Relaxed structures: R-3m RbSmO2(10-14) on P4mm BaTiO3(110)

3 cells of RbSmO2(10-14) on 4 of BaTiO3(110), with [20-2-1] along [001]; the film is strained by +5.0% and +4.9% in the plane and −2.7% along its normal. The learned potential PET-MAD placed the film on the substrate, for up to three pairs of terminations. DFT then relaxed up to 6 Å on each side of the interface, with the rest of the substrate held and the rest of the film rigid, and the same atoms of each slab alone.

The interface (28 Ba, 126 O, 21 Rb, 21 Sm and 28 Ti atoms), relaxed in r2SCAN+rVV10:
224
Lattice="8.0758 0 0 0 11.2463 0 0 0 50.4" pbc="T T F"
O 1.973 1.396 6.741
O 6.011 1.396 6.741
O 1.973 7.019 6.741
O 6.011 7.019 6.741
Ba 4.036 5.618 7.762
Ba 8.074 5.618 7.762
Ba 4.036 11.241 7.762
Ba 8.074 11.241 7.762
O 3.964 2.929 7.924
O 8.002 2.929 7.924
O 3.964 8.552 7.924
O 8.002 8.552 7.924
Ti 2.059 2.592 8.005
Ti 6.097 2.592 8.005
Ti 2.059 8.215 8.005
Ti 6.097 8.215 8.005
O 1.956 4.353 9.247
O 5.994 4.353 9.247
O 1.956 9.976 9.247
O 5.994 9.976 9.247
O 1.985 1.456 9.411
O 6.023 1.456 9.411
O 1.985 7.079 9.411
O 6.023 7.079 9.411
Ti 2.103 5.542 10.717
Ti 6.141 5.542 10.717
O 3.947 5.612 10.715
O 7.985 5.612 10.715
Ti 2.103 11.165 10.717
O 3.947 11.236 10.715
Ti 6.141 11.165 10.717
O 7.985 11.236 10.715
Ba 0.016 2.79 10.761
Ba 4.054 2.79 10.761
Ba 0.016 8.413 10.761
Ba 4.054 8.413 10.761
O 1.974 1.406 12.143
O 6.012 1.406 12.143
O 1.974 4.217 12.143
O 6.012 4.217 12.143
O 1.974 7.029 12.143
O 6.012 7.029 12.143
O 1.974 9.841 12.143
O 6.012 9.841 12.143
Ba 0.013 0 13.549
Ba 4.051 0 13.549
Ti 2.087 2.812 13.549
O 3.953 2.812 13.549
Ti 6.125 2.812 13.549
O 7.991 2.812 13.549
Ba 0.013 5.623 13.549
Ba 4.051 5.623 13.549
Ti 2.087 8.435 13.549
O 3.953 8.435 13.549
Ti 6.125 8.435 13.549
O 7.991 8.435 13.549
O 1.974 1.406 14.955
O 6.012 1.406 14.955
O 1.974 4.217 14.955
O 6.012 4.217 14.955
O 1.974 7.029 14.955
O 6.012 7.029 14.955
O 1.974 9.841 14.955
O 6.012 9.841 14.955
Ti 2.087 0 16.36
O 3.953 0 16.36
Ti 6.125 0 16.36
O 7.991 0 16.36
Ba 0.013 2.812 16.36
Ba 4.051 2.812 16.36
Ti 2.087 5.623 16.36
O 3.953 5.623 16.36
Ti 6.125 5.623 16.36
O 7.991 5.623 16.36
Ba 0.013 8.435 16.36
Ba 4.051 8.435 16.36
O 1.974 1.406 17.766
O 6.012 1.406 17.766
O 1.974 4.217 17.766
O 6.012 4.217 17.766
O 1.974 7.029 17.766
O 6.012 7.029 17.766
O 1.974 9.841 17.766
O 6.012 9.841 17.766
Ba 0.013 0 19.172
Ba 4.051 0 19.172
Ti 2.087 2.812 19.172
O 3.953 2.812 19.172
Ti 6.125 2.812 19.172
O 7.991 2.812 19.172
Ba 0.013 5.623 19.172
Ba 4.051 5.623 19.172
Ti 2.087 8.435 19.172
O 3.953 8.435 19.172
Ti 6.125 8.435 19.172
O 7.991 8.435 19.172
O 6.002 1.437 20.532
O 1.965 1.475 20.557
O 6.02 4.246 20.611
O 1.978 4.25 20.633
O 1.978 7.054 20.574
O 5.999 7.075 20.554
O 1.968 9.852 20.601
O 6.01 9.858 20.618
O 7.982 0.04 21.949
Ba 4.054 2.825 21.878
O 3.915 0.01 22.007
Ba 0.013 2.817 21.971
Ti 2.077 5.622 21.982
O 3.919 5.644 22.04
Ti 6.186 5.584 22.014
O 8.008 5.67 21.95
Ba 0.026 8.46 21.963
Ba 4.045 8.463 21.982
Ti 2.058 11.175 22.033
Ti 6.163 11.196 22.005
O 5.947 1.498 23.206
O 2 7.143 23.31
O 6.034 7.148 23.311
O 2.027 1.486 23.386
O 6.045 4.408 23.468
O 1.903 10.011 23.454
O 5.981 10.014 23.52
O 1.886 4.447 23.577
Ti 6.059 2.623 24.596
Ti 2.175 2.828 24.584
O 7.893 2.863 24.733
O 4.044 3.053 24.655
Ti 1.998 8.24 24.739
Ti 6.23 8.342 24.658
Ba 3.97 0.043 24.836
O 8.063 8.598 24.82
O 3.819 8.664 24.823
Ba 4.062 5.752 24.875
Ba 8.012 5.497 25.448
Ba 0.096 0.344 25.689
O 5.884 1.407 25.912
O 1.988 6.971 26.031
O 5.937 7.245 26.002
O 2.039 2.074 26.177
O 0.326 4.675 27.937
O 0.273 0.736 28.2
Rb 5.432 2.673 28.267
Rb 5.553 10.08 28.289
Sm 1.692 2.737 28.409
Rb 5.641 6.489 28.506
Sm 1.742 6.606 28.474
O 0.294 8.379 28.53
O 3.286 4.58 28.649
O 3.281 0.749 28.732
Sm 1.699 10.179 28.742
O 3.286 8.407 28.761
O 1.888 2.736 30.739
O 1.93 6.452 30.795
Rb 7.373 0.856 30.912
Rb 7.455 4.593 30.887
O 1.887 10.231 30.908
Sm 3.488 0.883 31.001
Sm 3.442 4.595 30.971
Sm 3.494 8.32 31.05
Rb 7.422 8.35 31.045
O 4.991 2.72 31.173
O 4.984 6.472 31.205
O 4.997 10.213 31.182
O 3.686 0.774 33.355
O 3.686 4.523 33.355
O 3.686 8.272 33.355
Rb 1.16 2.763 33.55
Sm 5.196 2.765 33.546
Rb 1.16 6.512 33.55
Sm 5.196 6.514 33.546
Rb 1.16 10.261 33.55
Sm 5.196 10.263 33.546
O 6.709 1.006 33.739
O 6.709 4.754 33.739
O 6.709 8.503 33.739
O 5.424 2.648 35.897
O 5.424 6.397 35.897
O 5.424 10.146 35.897
Rb 2.897 0.889 36.091
Sm 6.933 0.891 36.088
Rb 2.897 4.638 36.091
Sm 6.933 4.639 36.088
Rb 2.897 8.386 36.091
Sm 6.933 8.388 36.088
O 0.37 2.88 36.281
O 0.37 6.629 36.281
O 0.37 10.377 36.281
O 7.161 0.774 38.439
O 7.161 4.523 38.439
O 7.161 8.272 38.439
Sm 0.595 2.765 38.63
Rb 4.635 2.763 38.633
Sm 0.595 6.514 38.63
Rb 4.635 6.512 38.633
Sm 0.595 10.263 38.63
Rb 4.635 10.261 38.633
O 2.108 1.006 38.823
O 2.108 4.754 38.823
O 2.108 8.503 38.823
O 0.761 2.812 40.891
O 0.761 6.56 40.891
O 0.761 10.309 40.891
Sm 2.236 0.943 41.1
Rb 6.453 0.931 41.123
Sm 2.236 4.692 41.1
Rb 6.453 4.68 41.123
Sm 2.236 8.441 41.1
Rb 6.453 8.429 41.123
O 3.74 2.823 41.263
O 3.74 6.572 41.263
O 3.74 10.321 41.263
O 2.405 0.957 43.326
O 2.405 4.706 43.326
O 2.405 8.455 43.326
Sm 4.044 2.814 43.383
Sm 4.044 6.563 43.383
Sm 4.044 10.312 43.383
O 5.323 0.956 43.589
O 5.323 4.704 43.589
O 5.323 8.453 43.589
Rb 0.198 2.813 43.835
Rb 0.198 6.562 43.835
Rb 0.198 10.311 43.835

The strained slab of R-3m RbSmO2(10-14) alone (42 O, 21 Rb and 21 Sm atoms), relaxed in r2SCAN+rVV10:
84
Lattice="8.0758 0 0 0 11.2463 0 0 0 28.8" pbc="T T F"
Rb 5.461 2.759 6.594
Rb 5.458 6.508 6.593
Rb 5.459 10.257 6.594
O 0.143 0.878 6.785
O 0.144 4.626 6.785
O 0.144 8.375 6.785
O 3.148 0.881 7.017
Sm 1.507 2.754 6.95
O 3.149 4.63 7.017
Sm 1.507 6.503 6.95
O 3.149 8.378 7.018
Sm 1.506 10.252 6.95
O 1.789 2.755 9.143
O 1.789 6.504 9.143
O 1.788 10.252 9.143
Sm 3.371 0.88 9.308
Rb 7.275 0.888 9.329
Sm 3.371 4.629 9.308
Rb 7.275 4.636 9.329
Sm 3.371 8.378 9.308
Rb 7.274 8.385 9.329
O 4.872 2.757 9.492
O 4.872 6.506 9.492
O 4.872 10.255 9.492
O 3.539 0.811 11.663
O 3.539 4.56 11.663
O 3.539 8.309 11.663
Rb 1.012 2.8 11.858
Sm 5.048 2.802 11.855
Rb 1.012 6.549 11.858
Sm 5.048 6.551 11.855
Rb 1.012 10.298 11.858
Sm 5.048 10.3 11.855
O 6.561 1.043 12.047
O 6.561 4.792 12.047
O 6.561 8.54 12.047
O 5.276 2.686 14.205
O 5.276 6.435 14.205
O 5.276 10.183 14.205
Rb 2.749 0.926 14.399
Sm 6.786 0.928 14.396
Rb 2.749 4.675 14.399
Sm 6.786 4.677 14.396
Rb 2.749 8.424 14.399
Sm 6.786 8.425 14.396
O 0.223 2.917 14.589
O 0.223 6.666 14.589
O 0.223 10.415 14.589
O 7.013 0.811 16.747
O 7.013 4.56 16.747
O 7.013 8.309 16.747
Sm 0.447 2.802 16.938
Rb 4.487 2.8 16.941
Rb 4.487 6.549 16.941
Sm 0.447 6.551 16.938
Sm 0.447 10.3 16.938
Rb 4.487 10.298 16.941
O 1.96 1.043 17.131
O 1.96 4.792 17.131
O 1.96 8.54 17.131
O 0.613 2.849 19.199
O 0.613 6.598 19.199
O 0.613 10.347 19.199
Sm 2.088 0.98 19.408
Rb 6.306 0.969 19.431
Sm 2.088 4.729 19.408
Rb 6.306 4.718 19.431
Sm 2.088 8.478 19.408
Rb 6.306 8.466 19.431
O 3.592 2.86 19.571
O 3.592 6.609 19.571
O 3.592 10.358 19.571
O 2.258 0.994 21.634
O 2.258 4.743 21.634
O 2.258 8.492 21.634
Sm 3.896 2.852 21.692
Sm 3.896 6.601 21.692
Sm 3.896 10.349 21.692
O 5.176 0.993 21.897
O 5.176 4.742 21.897
O 5.176 8.49 21.897
Rb 0.05 2.851 22.143
Rb 0.05 6.599 22.143
Rb 0.05 10.348 22.143
